Relaxed structures from a DFT study of the aqueous equilibrium [Cu(OH)(H2O)] ⇌ [Cu(OH)2]⁻ + H⁺

They can include metastable forms and fragments. Learned potentials proposed many of the starting structures.

A dissolved species (1 Cu, 3 H and 2 O atoms, singlet), relaxed in B3LYP-D4 in a continuum of water:
6
pbc="F F F"
Cu 0.283 -0.398 -0.013
O -1.337 0.488 0.532
O 1.782 -1.356 -0.466
H -1.212 1.257 1.115
H -1.903 0.801 -0.195
H 2.386 -0.793 -0.973

A dissolved species (1 Cu, 3 H and 2 O atoms, singlet), relaxed in B3LYP-D4 in a continuum of water:
6
pbc="F F F"
Cu 0.093 0.248 -0.345
O 0.635 1.198 -1.82
O -0.478 -0.714 1.222
H 0.191 -1.304 1.61
H 0.356 0.735 -2.624
H -0.798 -0.163 1.957

A dissolved species (1 Cu, 3 H and 2 O atoms, singlet), relaxed in B3LYP-D4 in a continuum of water:
6
pbc="F F F"
Cu -0.249 0.017 0.353
O -1.32 0.072 1.844
O 0.847 -0.051 -1.228
H -0.865 0.551 2.553
H 0.454 0.352 -2.022
H 1.134 -0.94 -1.5

A dissolved species with 12 outer waters (1 Cu, 27 H and 14 O atoms, singlet), relaxed in B3LYP-D4 in a continuum of water:
42
pbc="F F F"
Cu 0.134 0.967 0.999
O -1.448 1.738 1.743
O 1.554 0.126 0.155
H -1.386 2.736 1.715
H -2.212 1.507 1.147
H 2.418 0.569 0.261
O 4.262 0.951 0.681
H 4.448 0.031 0.99
H 4.802 1.06 -0.116
O -3.79 -1.394 -0.832
H -4.269 -1.935 -0.186
H -2.877 -1.782 -0.866
O -1.468 1.918 -2.027
H -2.155 1.666 -1.371
H -0.864 1.141 -2.078
O 4.551 -1.643 1.626
H 3.634 -1.979 1.453
H 5.131 -2.193 1.079
O -0.149 4.058 -1.007
H -0.266 4.784 -1.638
H -0.627 3.282 -1.407
O -1.142 4.372 1.494
H -1.974 4.869 1.463
H -0.809 4.355 0.558
O 0.231 -0.277 -2.049
H 0.767 -0.523 -2.818
H 0.873 -0.104 -1.288
O -3.345 1.157 -0.074
H -3.562 0.212 -0.302
H -4.192 1.625 -0.036
O -1.208 -2.302 -0.842
H -1.059 -2.187 0.128
H -0.719 -1.562 -1.278
O 1.929 -2.259 1.154
H 1.76 -2.895 0.423
H 1.784 -1.344 0.742
O -0.727 -2.141 1.89
H 0.251 -2.246 1.785
H -1.025 -2.955 2.324
O 1.044 -3.998 -0.878
H 1.49 -3.926 -1.736
H 0.212 -3.482 -0.98

A dissolved species with 12 outer waters (1 Cu, 27 H and 14 O atoms, singlet), relaxed in B3LYP-D4 in a continuum of water:
42
pbc="F F F"
Cu -0.109 1.157 1.989
O -1.122 2.741 1.681
O 0.967 -0.35 2.18
H -0.482 3.466 1.426
H -1.729 2.63 0.895
H 1.522 -0.29 2.971
O -2.679 -0.349 -0.529
H -1.758 -0.524 -0.841
H -2.721 -0.701 0.392
O -0.257 -4.316 -0.022
H 0.293 -5.057 0.273
H -0.257 -3.681 0.737
O 1.806 2.66 -0.842
H 1.006 2.477 -1.409
H 2.476 3.014 -1.447
O 0.775 4.468 0.945
H 1.209 3.889 0.269
H 0.479 5.253 0.459
O -0.409 2.034 -2.267
H -0.358 1.054 -2.196
H -1.191 2.266 -1.721
O 0.691 -3.153 -2.349
H 0.376 -3.608 -1.532
H 1.616 -2.887 -2.139
O 2.168 -0.064 -0.176
H 2.164 0.901 -0.361
H 1.812 -0.174 0.752
O -2.815 -1.336 2.05
H -2.736 -0.598 2.673
H -1.953 -1.819 2.124
O -0.379 -2.576 2.101
H 0.189 -1.736 2.152
H -0.21 -3.057 2.925
O -2.586 2.305 -0.497
H -3.453 2.712 -0.644
H -2.73 1.313 -0.497
O -0.155 -0.647 -1.578
H 0.037 -1.533 -1.97
H 0.647 -0.454 -1.034
O 3.195 -2.187 -1.568
H 2.902 -1.374 -1.089
H 3.762 -1.869 -2.287

A dissolved species with 12 outer waters (1 Cu, 29 H and 15 O atoms, singlet), relaxed in B3LYP-D4 in a continuum of water:
45
pbc="F F F"
Cu 1.367 2.176 -0.206
O -0.113 3.427 -0.129
O 2.926 1.138 -0.325
H -0.376 3.752 -1.029
H -0.918 2.977 0.238
H 3.719 1.676 -0.455
O -0.116 0.212 0.42
H 0.173 -0.369 1.163
H -0.099 -0.374 -0.372
O -1.699 -1.307 3.843
H -2.298 -0.602 3.488
H -2.243 -2.109 3.866
O 3.348 -2.812 -0.038
H 4.109 -3.383 0.146
H 3.394 -2.063 0.621
O -2.233 -0.619 -2.737
H -2.177 -0.702 -3.7
H -1.372 -0.965 -2.396
O -2.169 1.851 0.737
H -2.641 1.822 -0.131
H -1.463 1.152 0.646
O 0.715 -3.449 0.292
H 1.697 -3.38 0.177
H 0.515 -4.397 0.313
O -3.37 0.661 2.889
H -3.528 1.342 3.56
H -2.99 1.145 2.112
O -3.151 1.8 -1.838
H -2.605 2.498 -2.233
H -2.779 0.954 -2.193
O 0.61 -1.577 2.383
H -0.221 -1.541 2.917
H 0.53 -2.349 1.781
O 3.208 -0.683 1.604
H 2.317 -0.846 1.971
H 3.092 0.04 0.918
O 0.106 -1.565 -1.692
H 0.2 -2.334 -1.087
H 1.04 -1.303 -1.914
O 2.716 -0.883 -2.045
H 3.068 -1.623 -1.51
H 2.81 -0.088 -1.439
O -0.759 4.318 -2.6
H -1.634 4.724 -2.704
H -0.705 3.658 -3.309

A dissolved species with 12 outer waters (1 Cu, 29 H and 15 O atoms, singlet), relaxed in B3LYP-D4 in a continuum of water:
45
pbc="F F F"
Cu 1.121 1.837 -0.904
O -0.227 2.794 0.097
O 2.612 1.039 -1.718
H -0.303 3.777 -0.039
H -1.134 2.397 0.033
H 3.262 1.692 -2.014
O -0.38 -0.27 -0.763
H 0.148 -0.643 -0.023
H -0.298 -0.894 -1.523
O 0.224 1.371 2.588
H 0.165 1.972 1.82
H -0.708 1.093 2.741
O -0.561 -3.118 1.468
H -0.552 -3.47 0.566
H 0.094 -2.379 1.458
O -2.444 1.219 0.051
H -2.486 1.081 1.025
H -1.745 0.583 -0.259
O 1.143 -0.974 1.466
H 2.037 -0.833 1.071
H 0.891 -0.127 1.911
O 3.918 -2.757 -1.495
H 3.37 -3.483 -1.16
H 3.82 -2.034 -0.826
O -3.013 -1.961 2.045
H -3.449 -1.722 1.195
H -2.159 -2.39 1.797
O -0.321 5.445 -0.263
H -0.863 5.909 0.396
H -0.711 5.692 -1.117
O -0.083 -1.835 -2.987
H 0.878 -1.623 -3.149
H -0.111 -2.792 -2.839
O 2.498 -1.108 -3.306
H 3.007 -1.758 -2.773
H 2.532 -0.272 -2.755
O 3.51 -0.588 0.13
H 3.228 0.094 -0.566
H 4.259 -0.198 0.603
O -4.198 -0.969 -0.306
H -5.135 -0.75 -0.192
H -3.727 -0.106 -0.269
O -2.412 0.563 2.768
H -3.054 0.89 3.416
H -2.641 -0.393 2.604

A dissolved species (1 Cu, 2 H and 2 O atoms, charge -1, singlet), relaxed in B3LYP-D4 in a continuum of water:
5
pbc="F F F"
Cu 0.175 -0.141 -0.011
O -0.914 -1.548 -0.528
O 1.349 1.203 0.491
H 0.961 1.72 1.213
H -1.571 -1.233 -1.165

A dissolved species with 12 outer waters (1 Cu, 26 H and 14 O atoms, charge -1, singlet), relaxed in B3LYP-D4 in a continuum of water:
41
pbc="F F F"
Cu -1.121 0.091 -0.51
O -1.629 -1.002 -1.923
O -0.483 1.11 0.899
H -0.998 1.012 1.722
H -1.96 -0.485 -2.684
O -5.077 -1.334 -3.51
H -5.284 -1.99 -4.193
H -4.639 -1.847 -2.782
O 0.991 3.28 1.253
H 0.41 2.487 1.051
H 1.9 2.923 1.176
O 0.507 -2.462 -2.409
H -0.313 -1.887 -2.28
H 0.786 -2.307 -3.323
O 0.47 -1.216 3.819
H 1.003 -0.935 3.032
H 1.083 -1.174 4.568
O 2.463 -1.721 -0.6
H 2.975 -0.977 -0.991
H 1.767 -1.948 -1.264
O 0.257 3.229 3.889
H 1.045 3.058 4.427
H 0.593 3.293 2.956
O 1.698 -0.235 1.594
H 1.902 -0.847 0.844
H 0.87 0.264 1.306
O -3.708 -2.523 -1.469
H -2.871 -1.969 -1.607
H -3.447 -3.436 -1.66
O -1.358 0.929 3.721
H -0.734 0.175 3.823
H -0.796 1.729 3.832
O 3.9 0.544 -1.43
H 4.847 0.379 -1.555
H 3.836 1.037 -0.577
O 3.409 1.767 1.008
H 4.129 1.859 1.65
H 2.853 1.005 1.329
O -2.955 0.328 -4.137
H -3.737 -0.262 -4.003
H -2.585 0.059 -4.992

A dissolved species with 12 outer waters (1 Cu, 26 H and 14 O atoms, charge -1, singlet), relaxed in B3LYP-D4 in a continuum of water:
41
pbc="F F F"
Cu 0.146 0.209 -0.792
O -1.055 -1.001 -1.523
O 1.404 1.342 -0.036
H 0.985 2.106 0.412
H -1.547 -0.616 -2.276
O 0.468 3.772 1.181
H 1.188 4.263 0.724
H 0.759 3.692 2.118
O -4.855 -1.095 -1.995
H -5.22 -1.923 -2.342
H -4.28 -1.366 -1.227
O 3.026 0.209 1.666
H 2.403 0.652 0.997
H 3.875 0.663 1.561
O 1.217 3.454 3.846
H 2.011 3.967 4.058
H 1.489 2.507 3.95
O 1.861 0.808 4.036
H 2.334 0.568 3.194
H 2.485 0.598 4.747
O 0.026 -3.278 -2.181
H -0.543 -3.678 -2.855
H -0.403 -2.383 -1.965
O -0.197 -4.624 0.157
H -0.086 -4.172 -0.723
H 0.114 -5.531 0.018
O 2.517 4.986 -0.314
H 3.262 5.27 0.237
H 2.831 4.161 -0.766
O 3.14 2.612 -1.529
H 4.015 2.272 -1.29
H 2.485 2.068 -0.98
O -3.13 -1.649 0.011
H -3.052 -2.605 0.229
H -2.308 -1.425 -0.519
O -2.857 -0.033 -3.583
H -2.78 -0.561 -4.392
H -3.616 -0.432 -3.091
O -2.863 -4.356 0.683
H -1.905 -4.523 0.489
H -3.345 -4.925 0.064

A dissolved species with 12 outer waters (1 Cu, 26 H and 14 O atoms, charge -1, singlet), relaxed in B3LYP-D4 in a continuum of water:
41
pbc="F F F"
Cu -0.304 1.116 1.848
O -1.766 0.542 0.856
O 1.253 1.614 2.743
H 1.072 1.939 3.637
H -1.96 1.207 0.168
O -0.348 0.346 -2.616
H -0.529 -0.01 -3.499
H -0.507 -0.397 -1.972
O 2.794 -0.508 2.541
H 2.24 0.322 2.681
H 3.715 -0.209 2.565
O 0.242 4.314 -0.66
H -0.393 3.597 -0.871
H 0.908 3.928 -0.049
O -0.662 -1.396 -0.578
H -1.074 -0.668 -0.016
H 0.282 -1.425 -0.291
O 2.261 3.408 1.065
H 1.897 2.769 1.748
H 2.573 4.171 1.574
O -4.047 -4.384 -1.273
H -4.261 -3.704 -1.929
H -3.47 -3.921 -0.613
O 2.054 -1.237 0.008
H 2.189 -0.438 -0.556
H 2.333 -0.973 0.921
O -2.442 -3.18 0.592
H -1.732 -2.669 0.137
H -2.95 -2.478 1.064
O -3.667 -0.998 1.812
H -2.993 -0.345 1.441
H -4.507 -0.766 1.388
O 2.166 0.97 -1.66
H 2.846 0.934 -2.349
H 1.315 0.793 -2.128
O 3.475 -3.389 -0.927
H 2.996 -2.594 -0.586
H 4.407 -3.124 -0.945
O -1.708 2.39 -1.39
H -2.414 2.763 -1.938
H -1.283 1.692 -1.945
